Relaxed structures: Pm-3m TiIr3(110) on I-42d CuAlS2(110)

2 cells of TiIr3(110) on 1 of CuAlS2(110), with [1-1-1] along [1-11]; the film is strained by −2.9% and −3.8% in the plane and +1.9% along its normal. The learned potential PET-MAD placed the film on the substrate, for up to three pairs of terminations. DFT then relaxed up to 6 Å on each side of the interface, with the rest of the substrate held and the rest of the film rigid, and the same atoms of each slab alone.

The interface (10 Al, 10 Cu, 30 Ir, 20 S and 10 Ti atoms), relaxed in r2SCAN+rVV10:
80
Lattice="6.4192 0 0 -2.0808 6.0726 0 0 0 44.8" pbc="T T F"
S -0.998 5.329 6.771
S 3.221 2.352 7.144
Cu 2.865 0.174 7.682
Al 5.089 3.421 7.693
Cu -1.885 5.835 8.792
S 0.036 2.184 8.953
Al 2.129 3.019 8.974
S 2.254 5.283 9.044
Al 3.233 0.011 10.84
S 3.211 2.269 10.839
Cu 5.379 3.022 10.799
S -0.983 5.323 10.868
Al 0 0 12.712
S 0.008 2.257 12.736
Cu 2.169 3.036 12.712
S 2.205 5.333 12.687
Cu 3.21 0 14.578
S 3.246 2.297 14.602
Al -1.04 3.036 14.578
S -1.033 5.293 14.553
Cu 0 0 16.443
S 0.036 2.297 16.419
Al 2.169 3.036 16.443
S 2.177 5.293 16.468
Al 3.21 0 18.309
S 3.217 2.257 18.285
Cu -1.04 3.036 18.309
S -1.004 5.333 18.334
S 2.233 5.294 20.114
Al 0.011 0.006 20.181
S 0.012 2.26 20.173
Cu 2.166 3.007 20.193
Cu 3.215 0.033 21.902
Al 5.305 3.042 21.954
S -1.026 5.308 22.03
S 3.2 2.311 22.123
S -0.093 2.318 23.824
S 2.103 5.429 23.857
Cu -2.067 6.058 23.958
Al 3.116 2.366 24.463
Ir 3.152 0.117 25.712
Ir 1.011 1.673 25.736
Ir 5.26 3.052 25.715
Ir 3.095 4.583 25.715
Ir -1.12 5.387 26.976
Ir 3.132 2.358 27.124
Ti 5.246 0.84 27.191
Ti 0.993 3.886 27.225
Ir 3.097 0.072 28.505
Ir 0.971 1.591 28.479
Ir 5.278 3.124 28.501
Ir 3.154 4.645 28.492
Ir 5.248 0.844 29.883
Ti 3.126 2.357 29.885
Ir 1.008 3.869 29.886
Ti -1.123 5.393 29.882
Ir 3.108 0.078 31.27
Ir 0.982 1.597 31.269
Ir 5.277 3.114 31.27
Ir 3.151 4.633 31.269
Ti 5.254 0.837 32.654
Ir 3.129 2.357 32.654
Ti 1.004 3.874 32.654
Ir -1.121 5.393 32.654
Ir 3.111 0.075 34.026
Ir 0.979 1.599 34.025
Ir 5.28 3.111 34.026
Ir 3.148 4.635 34.025
Ir 5.255 0.837 35.44
Ti 3.128 2.357 35.403
Ir 1.005 3.873 35.44
Ti -1.122 5.394 35.403
Ir 3.097 0.083 36.822
Ir 0.991 1.589 36.822
Ir 5.266 3.119 36.822
Ir 3.16 4.625 36.822
Ti 5.252 0.838 38.022
Ti 1.002 3.874 38.022
Ir 3.129 2.355 38.109
Ir -1.121 5.391 38.109

The slab of I-42d CuAlS2(110) alone (10 Al, 10 Cu and 20 S atoms), relaxed in r2SCAN+rVV10:
40
Lattice="6.4192 0 0 -2.0808 6.0726 0 0 0 30.72" pbc="T T F"
S -0.998 5.329 6.62
S 3.221 2.352 6.993
Cu 2.865 0.174 7.531
Al 5.089 3.421 7.541
Cu -1.885 5.835 8.641
S 0.036 2.184 8.801
Al 2.129 3.019 8.822
S 2.254 5.283 8.893
Cu 5.379 3.022 10.647
Al 3.233 0.011 10.688
S 3.211 2.269 10.688
S -0.983 5.323 10.717
S 2.205 5.333 12.536
Al 0 0 12.56
S 0.008 2.257 12.585
Cu 2.169 3.036 12.56
Cu 3.21 0 14.426
Al -1.04 3.036 14.426
S -1.033 5.293 14.401
S 3.246 2.297 14.451
Cu 0 0 16.292
S 0.036 2.297 16.267
Al 2.169 3.036 16.292
S 2.177 5.293 16.316
S 3.217 2.257 18.133
Al 3.21 0 18.157
Cu -1.04 3.036 18.157
S -1.004 5.333 18.182
Al 0.02 0.008 20.026
S -0.005 2.266 20.039
S 2.222 5.327 20.006
Cu 2.17 3.015 20.065
S -0.961 5.281 21.829
S 3.247 2.188 21.924
Al 5.345 3.016 21.908
Cu 1.313 5.862 22.092
Cu 6.081 0.151 23.227
Al 1.879 3.415 23.199
S 0.007 2.343 23.743
S 2.195 5.337 24.116

The strained slab of Pm-3m TiIr3(110) alone (30 Ir and 10 Ti atoms), relaxed in r2SCAN+rVV10:
40
Lattice="6.4192 0 0 -2.0808 6.0726 0 0 0 25.6" pbc="T T F"
Ir 3.153 0.048 6.66
Ir 0.961 1.615 6.66
Ir 5.323 3.084 6.659
Ir 3.131 4.651 6.66
Ir 3.142 2.35 7.904
Ir -1.108 5.386 7.904
Ti 5.267 0.832 7.969
Ti 1.017 3.868 7.969
Ir 3.118 0.074 9.325
Ir 0.997 1.589 9.325
Ir 5.287 3.11 9.325
Ir 3.166 4.626 9.325
Ir 5.267 0.832 10.713
Ti 3.142 2.35 10.723
Ir 1.017 3.868 10.713
Ti -1.108 5.386 10.723
Ir 3.12 0.072 12.091
Ir 0.994 1.591 12.09
Ir 5.289 3.108 12.091
Ir 3.164 4.628 12.09
Ti 5.266 0.832 13.475
Ir 3.141 2.351 13.475
Ti 1.016 3.868 13.475
Ir -1.109 5.387 13.475
Ir 3.123 0.07 14.848
Ir 0.991 1.593 14.847
Ir 5.292 3.106 14.848
Ir 3.16 4.63 14.847
Ti 3.141 2.352 16.224
Ti -1.109 5.388 16.224
Ir 5.267 0.831 16.261
Ir 1.017 3.868 16.261
Ir 3.109 0.077 17.643
Ir 1.003 1.583 17.644
Ir 5.279 3.114 17.643
Ir 3.172 4.619 17.644
Ti 5.264 0.832 18.844
Ti 1.014 3.869 18.844
Ir 3.141 2.349 18.93
Ir -1.109 5.385 18.93

The interface (10 Al, 10 Cu, 30 Ir, 20 S and 10 Ti atoms), relaxed in r2SCAN+rVV10:
80
Lattice="6.4192 0 0 -2.0808 6.0726 0 0 0 44.8" pbc="T T F"
S -0.998 5.329 6.747
S 3.221 2.352 7.119
Cu 2.865 0.174 7.657
Al 5.089 3.421 7.668
Cu -1.885 5.835 8.767
S 0.036 2.184 8.928
Al 2.129 3.019 8.949
S 2.254 5.283 9.019
Al 3.233 0.011 10.815
S 3.211 2.269 10.814
Cu 5.379 3.022 10.774
S -0.983 5.323 10.844
Al 0 0 12.687
S 0.008 2.257 12.711
Cu 2.169 3.036 12.687
S 2.205 5.333 12.662
S -1.033 5.293 14.528
Cu 3.21 0 14.553
S 3.246 2.297 14.577
Al -1.04 3.036 14.553
Cu 0 0 16.418
S 0.036 2.297 16.394
Al 2.169 3.036 16.418
S 2.177 5.293 16.443
Al 3.21 0 18.284
S 3.217 2.257 18.26
Cu -1.04 3.036 18.284
S -1.004 5.333 18.309
S 2.23 5.3 20.095
Al 0.007 0.019 20.15
S 0.017 2.276 20.154
Cu 2.195 3.002 20.196
Cu 3.182 0.034 21.882
Al 5.33 3.07 21.952
S -1.044 5.331 22.009
S 3.246 2.286 22.101
S 0.094 2.377 23.742
S 2.118 5.217 23.774
Cu 6.296 0.099 23.885
Al 2.55 2.841 24.249
Ir 1.19 1.39 25.707
Ir 3.458 4.572 25.728
Ti -0.929 3.028 25.884
Ti 1.223 6.038 25.86
Ir 3.366 2.237 27.055
Ir 1.268 3.736 27.086
Ir 5.494 0.713 27.156
Ir -0.895 5.276 27.158
Ir -0.908 2.998 28.513
Ir 1.256 6.035 28.515
Ti 1.222 1.485 28.554
Ti 3.38 4.506 28.563
Ir 5.485 0.724 29.909
Ir 3.362 2.24 29.907
Ir 1.236 3.758 29.908
Ir -0.89 5.276 29.919
Ir 1.214 1.481 31.298
Ti -0.911 2.998 31.298
Ir 3.383 4.518 31.298
Ti 1.258 6.035 31.298
Ir 5.486 0.72 32.683
Ir 3.361 2.24 32.682
Ir 1.236 3.757 32.683
Ir -0.889 5.276 32.682
Ir -0.911 2.998 34.049
Ir 1.259 6.035 34.049
Ti 1.213 1.481 34.051
Ti 3.382 4.517 34.051
Ir 5.486 0.721 35.433
Ir 3.361 2.238 35.432
Ir 1.236 3.758 35.433
Ir -0.889 5.275 35.432
Ir 1.215 1.481 36.834
Ti -0.91 3.001 36.796
Ir 3.384 4.517 36.834
Ti 1.259 6.038 36.796
Ir 5.466 0.737 38.101
Ir 3.385 2.222 38.101
Ir 1.216 3.773 38.101
Ir -0.865 5.258 38.101

The strained slab of Pm-3m TiIr3(110) alone (30 Ir and 10 Ti atoms), relaxed in r2SCAN+rVV10:
40
Lattice="6.4192 0 0 -2.0808 6.0726 0 0 0 25.6" pbc="T T F"
Ir 1.213 1.486 6.67
Ti -0.912 3.004 6.735
Ir 3.382 4.522 6.67
Ti 1.257 6.041 6.735
Ir 5.489 0.725 7.91
Ir 3.357 2.248 7.91
Ir 1.239 3.761 7.91
Ir -0.893 5.284 7.91
Ir -0.912 3.004 9.326
Ir 1.257 6.041 9.326
Ti 1.213 1.486 9.387
Ti 3.382 4.522 9.387
Ir 5.483 0.729 10.747
Ir 3.363 2.243 10.747
Ir 1.233 3.765 10.747
Ir -0.887 5.28 10.747
Ir 1.213 1.487 12.128
Ti -0.912 3.004 12.128
Ir 3.382 4.523 12.128
Ti 1.257 6.04 12.128
Ir 5.486 0.726 13.513
Ir 3.36 2.245 13.512
Ir 1.236 3.762 13.513
Ir -0.89 5.282 13.512
Ti 1.212 1.487 14.881
Ir -0.911 3.004 14.879
Ti 3.381 4.523 14.881
Ir 1.258 6.04 14.879
Ir 5.485 0.727 16.263
Ir 3.36 2.244 16.261
Ir 1.235 3.763 16.263
Ir -0.89 5.28 16.261
Ti -0.911 3.007 17.625
Ti 1.258 6.043 17.625
Ir 1.214 1.486 17.664
Ir 3.384 4.522 17.664
Ir 5.466 0.742 18.93
Ir 3.384 2.227 18.93
Ir 1.216 3.778 18.93
Ir -0.866 5.263 18.93
